Relaxed surfaces of LaCuO3 (R-3c)

Miller indices refer to the conventional cell with roughly a = 5.5 Å, c = 13.2 Å. A slab's termination, or an adsorbate's site, needn't be the most stable one. Unless it was free, the lattice is the bulk crystal's, which may come from another functional.

A (10-17) slab (12 Cu, 12 La and 36 O atoms, net moment 2 μB), relaxed in r2SCAN+U with the first 21 atoms held:
60
Lattice="5.5066 0 0 -2.7533 11.9629 0 0 0 26.8268" pbc="T T F"
Cu 0 4.839 11.662
O 3.977 0.986 12.003
O -0.306 6.72 12.1
La 2.753 6.72 12.1
O 1.223 0.492 12.198
Cu 0 8.602 12.538
O 1.53 4.749 12.878
O 0.306 10.484 12.976
La 2.753 10.484 12.976
O 4.283 4.256 13.073
Cu 2.753 0.403 13.413
O -1.53 8.513 13.754
La 0 2.285 13.851
O 2.447 2.285 13.851
O 1.223 8.019 13.949
Cu 2.753 4.167 14.289
O 4.283 0.314 14.629
La 0 6.048 14.727
O 3.06 6.048 14.727
O -1.223 11.783 14.824
Cu 2.753 7.93 15.164
O -1.078 5.643 8.061
O 2.481 3.814 8.648
La -0.032 3.656 8.758
O 1.072 9.459 8.925
Cu 2.798 5.586 8.971
O 4.311 1.632 9.513
O 3.013 7.412 9.544
La -0.052 7.451 9.506
O 1.499 1.297 9.664
Cu 2.664 9.287 9.867
O 1.244 5.502 10.087
La 0.093 11.279 10.262
O 4.053 4.91 10.539
O 2.468 11.023 10.48
Cu 0.037 1.057 10.77
O -1.219 9.246 10.91
La 2.764 2.934 11.108
O 0.273 3.022 11.219
O 1.519 8.647 11.483
O 1.227 4.072 15.387
La -0.025 9.801 15.429
O 2.389 9.795 15.665
O 4.025 3.589 15.818
Cu 2.744 11.697 16.138
O -1.225 7.905 16.308
La 2.722 1.584 16.435
O 0.297 1.656 16.371
Cu 0.209 3.482 16.927
O 1.558 7.3 16.871
La 2.882 5.293 17.312
O -0.188 5.387 17.268
O 1.181 11.699 17.328
O -1.431 10.879 17.468
O 1.831 3.306 17.893
Cu 0.036 7.106 17.986
La 2.915 8.878 18.134
Cu 0.198 10.512 18.296
O 3.902 6.942 18.837
O 0.443 8.77 18.829

A (12-32) slab (12 Cu, 12 La and 36 O atoms, net moment 4 μB), relaxed in r2SCAN+U:
60
Lattice="7.7282 0 0 -3.6855 8.5851 0 0 0 26.0714" pbc="T T F"
O -1.669 7.24 7.795
La 1.969 1.081 8.126
O 4.321 5.155 8.303
O 3.68 2.545 8.663
O 0.414 2.829 8.713
Cu -0.05 6.942 8.722
O 1.717 6.673 8.933
Cu 4.553 6.83 8.866
La 5.94 3.826 9.304
O 0.443 0.015 9.453
La 2.285 4.445 9.52
O -0.149 8.557 9.761
O -0.496 5.786 10.205
O 5.845 1.598 10.254
Cu 0.057 1.752 10.445
Cu 3.894 1.78 10.445
O 3.943 6.395 10.603
O 1.97 1.875 10.712
O 4.196 3.605 11.092
La 2.045 7.836 11.126
La -1.838 7.773 11.414
O -0.207 3.366 11.484
O 1.958 5.056 11.826
O -0.208 0.722 12.118
Cu 0.024 5.206 12.081
Cu 3.905 5.226 12.177
O 4.018 1.138 12.285
O -1.891 5.333 12.434
O 0.303 7.049 12.724
La 5.805 2.622 13.027
La 1.924 2.676 13.044
O 3.739 6.834 13.347
O -1.794 8.55 13.637
O 3.71 4.16 13.786
Cu 3.823 0.072 13.895
Cu -0.024 0.092 13.991
O 0.208 4.576 13.954
O 5.77 0.242 14.245
O 0.207 1.932 14.588
La -1.848 6.11 14.658
La 1.997 6.048 14.945
O 3.532 1.693 14.98
O 5.758 3.423 15.359
O 0.1 7.488 15.469
Cu -0.057 3.546 15.627
Cu 3.834 3.518 15.626
O 1.884 3.7 15.818
O -3.189 8.097 15.866
O 4.192 5.327 16.31
La 5.443 0.853 16.552
O -0.443 5.283 16.618
La 1.788 1.472 16.768
O 2.326 7.21 17.139
Cu -0.511 7.053 17.206
Cu 4.093 6.941 17.349
O -0.414 2.469 17.358
O 4.049 2.753 17.408
O 3.407 0.143 17.769
La 5.759 4.217 17.945
O -2.016 6.643 18.277
